Relaxed surfaces of Ga2MnNiRh2 (Immm)

Miller indices refer to the conventional cell with roughly a = 4.2 Å, b = 12.6 Å, c = 5.9 Å. A slab's termination, or an adsorbate's site, needn't be the most stable one. Unless it was free, the lattice is the bulk crystal's, which may come from another functional.

A (100) slab (20 Ga, 10 Mn, 10 Ni and 20 Rh atoms, net moment 48.8 μB), relaxed in r2SCAN:
60
Lattice="6.0715 0 0 0 12.4624 0 0 0 22.7271" pbc="T T F"
Ga 0 0 6.942
Ga 3.036 4.089 7.049
Mn 0 4.281 7.048
Mn 0 8.182 7.048
Ga 3.036 8.374 7.049
Ga 3.036 0 7.192
Rh 1.494 2.009 7.249
Rh 4.578 2.009 7.249
Rh 1.494 10.453 7.249
Rh 4.578 10.453 7.249
Ni 1.769 6.231 7.417
Ni 4.302 6.231 7.417
Ga 0 2.132 9.242
Ga 0 6.231 9.209
Ga 0 10.331 9.242
Ni 1.411 0 9.313
Ni 4.661 0 9.313
Mn 3.036 1.987 9.258
Rh 1.542 4.205 9.267
Rh 4.529 4.205 9.267
Rh 1.542 8.257 9.267
Rh 4.529 8.257 9.267
Mn 3.036 10.475 9.258
Ga 3.036 6.231 9.447
Ga 0 0 11.364
Ga 3.036 0 11.364
Rh 1.483 2.005 11.364
Rh 4.589 2.005 11.364
Ga 3.036 4.071 11.364
Mn 0 4.211 11.364
Ni 1.517 6.231 11.364
Ni 4.554 6.231 11.364
Mn 0 8.251 11.364
Ga 3.036 8.391 11.364
Rh 1.483 10.457 11.364
Rh 4.589 10.457 11.364
Ga 3.036 6.231 13.28
Ni 1.411 0 13.414
Ni 4.661 0 13.414
Mn 3.036 1.987 13.469
Ga 0 2.132 13.485
Rh 1.542 4.205 13.46
Rh 4.529 4.205 13.46
Ga 0 6.231 13.518
Rh 1.542 8.257 13.46
Rh 4.529 8.257 13.46
Ga 0 10.331 13.485
Mn 3.036 10.475 13.469
Ni 1.769 6.231 15.31
Ni 4.302 6.231 15.31
Ga 3.036 0 15.535
Rh 1.494 2.009 15.478
Rh 4.578 2.009 15.478
Rh 1.494 10.453 15.478
Rh 4.578 10.453 15.478
Ga 3.036 4.089 15.678
Mn 0 4.281 15.679
Mn 0 8.182 15.679
Ga 3.036 8.374 15.678
Ga 0 0 15.785

A (132) slab (20 Ga, 10 Mn, 10 Ni and 20 Rh atoms, net moment 47.4 μB), relaxed in r2SCAN:
60
Lattice="7.2415 0 0 0.1168 10.3534 0 0 0 22.9329" pbc="T T F"
Ga 6.001 3.469 7.059
Ga 3.549 5.126 7.112
Mn 1.173 6.842 7.096
Ga 6.05 8.679 7.149
Mn 3.754 10.3 7.146
Ga 1.252 1.663 7.188
Rh 3.686 2.599 7.349
Rh 1.14 4.207 7.332
Rh 1.175 9.51 7.299
Ni 6.03 0.923 7.351
Rh 3.752 7.66 7.397
Ni 5.959 5.937 7.458
Rh 7.128 2.522 9.329
Ni 4.806 4.284 9.332
Rh 7.158 7.665 9.329
Ga 2.351 8.536 9.283
Mn 7.193 10.271 9.33
Rh 2.385 0.753 9.413
Ga 4.754 1.66 9.356
Mn 2.421 3.355 9.402
Ga 7.248 5.08 9.37
Rh 2.437 5.957 9.374
Ga 4.799 6.826 9.396
Ni 4.799 9.393 9.405
Ga 1.025 1.605 11.434
Mn 5.863 3.327 11.438
Rh 5.927 5.935 11.412
Ni 3.6 7.708 11.399
Rh 5.82 0.722 11.465
Ni 3.481 2.404 11.534
Rh 1.154 4.177 11.521
Ga 3.54 5.056 11.466
Mn 1.218 6.784 11.495
Ga 6.056 8.506 11.499
Rh 1.261 9.389 11.468
Ga 3.599 10.232 11.466
Ni 2.282 0.719 13.528
Ga 2.282 3.286 13.536
Mn 4.66 6.756 13.531
Rh 4.695 9.358 13.52
Ga 4.73 1.575 13.65
Rh 7.164 2.447 13.604
Rh 4.644 4.155 13.559
Ga 7.074 5.032 13.563
Ni 2.275 5.828 13.601
Rh 7.195 7.59 13.603
Ga 2.327 8.451 13.577
Mn 7.246 10.194 13.603
Rh 3.329 2.451 15.536
Ni 1.122 4.174 15.475
Rh 5.905 0.602 15.634
Rh 5.941 5.904 15.601
Rh 3.395 7.513 15.584
Ni 1.051 9.188 15.582
Ga 5.829 8.449 15.745
Ga 1.031 1.433 15.784
Mn 5.908 3.27 15.837
Ga 3.532 4.985 15.821
Mn 3.444 10.165 15.787
Ga 1.08 6.643 15.874

A (010) slab (8 Ga, 4 Mn, 4 Ni and 8 Rh atoms, net moment 18.9 μB), relaxed in r2SCAN:
24
Lattice="4.1936 0 0 0 6.0715 0 0 0 24.8542" pbc="T T F"
Ga 0 3.036 7.031
Mn 0 0 7.169
Rh 2.097 1.592 7.396
Rh 2.097 4.479 7.396
Ga 2.097 0 9.292
Ni 0 1.571 9.308
Ga 2.097 3.036 9.335
Ni 0 4.5 9.308
Mn 0 0 11.298
Rh 2.097 1.546 11.329
Rh 2.097 4.526 11.329
Ga 0 3.036 11.43
Ga 2.097 0 13.424
Rh 0 1.49 13.525
Rh 0 4.581 13.525
Mn 2.097 3.036 13.556
Ga 0 0 15.519
Ni 2.097 1.464 15.546
Ni 2.097 4.607 15.546
Ga 0 3.036 15.562
Rh 0 1.444 17.458
Rh 0 4.628 17.458
Mn 2.097 3.036 17.685
Ga 2.097 0 17.824

A (110) slab (24 Ga, 12 Mn, 12 Ni and 24 Rh atoms, net moment 58.6 μB), relaxed in r2SCAN:
72
Lattice="6.0715 0 0 0 13.149 0 0 0 26.2637" pbc="T T F"
Ni 1.289 12.413 7.537
Ni 4.783 12.413 7.537
Mn 3.036 1.151 7.721
Mn 0 7.911 7.743
Ga 0 1.362 7.751
Ga 3.036 8.086 7.898
Rh 1.54 3.209 8.569
Rh 4.531 3.209 8.569
Rh 1.497 9.884 8.557
Rh 4.574 9.884 8.557
Ga 3.036 5.167 8.843
Ga 0 5.107 9.107
Ga 3.036 11.768 9.176
Ga 0 11.7 9.37
Rh 1.552 7.034 9.697
Rh 4.52 7.034 9.697
Rh 1.493 0.543 9.85
Rh 4.579 0.543 9.85
Ga 3.036 2.526 10.442
Ga 0 9.037 10.429
Mn 0 2.655 10.503
Mn 3.036 9.183 10.497
Ni 1.632 4.566 11.14
Ni 4.44 4.566 11.14
Ni 1.479 11.093 11.226
Ni 4.593 11.093 11.226
Mn 0 6.434 11.735
Ga 0 0.02 11.839
Ga 3.036 6.583 11.766
Mn 3.036 13.024 11.8
Rh 1.557 2.008 12.486
Rh 4.514 2.008 12.486
Rh 1.48 8.539 12.489
Rh 4.591 8.539 12.489
Ga 0 3.935 13.078
Ga 3.036 3.925 13.121
Ga 0 10.449 13.143
Ga 3.036 10.438 13.185
Rh 1.555 5.835 13.775
Rh 4.516 5.835 13.775
Rh 1.479 12.366 13.778
Rh 4.593 12.366 13.778
Ga 3.036 1.205 14.425
Mn 0 1.35 14.463
Ga 0 7.791 14.498
Mn 3.036 7.94 14.528
Ni 1.557 3.281 15.038
Ni 4.514 3.281 15.038
Ni 1.404 9.808 15.124
Ni 4.667 9.808 15.124
Mn 0 5.191 15.767
Ga 3.036 5.337 15.835
Mn 3.036 11.719 15.76
Ga 0 11.848 15.821
Rh 1.543 0.682 16.414
Rh 4.528 0.682 16.414
Rh 1.484 7.34 16.567
Rh 4.588 7.34 16.567
Ga 3.036 2.674 16.894
Ga 0 2.606 17.088
Ga 3.036 9.267 17.157
Ga 0 9.207 17.42
Rh 1.538 4.49 17.707
Rh 4.533 4.49 17.707
Rh 1.495 11.165 17.694
Rh 4.576 11.165 17.694
Ga 0 6.288 18.366
Mn 0 0.074 18.543
Mn 3.036 6.463 18.52
Ga 3.036 13.012 18.513
Ni 1.747 1.961 18.727
Ni 4.324 1.961 18.727
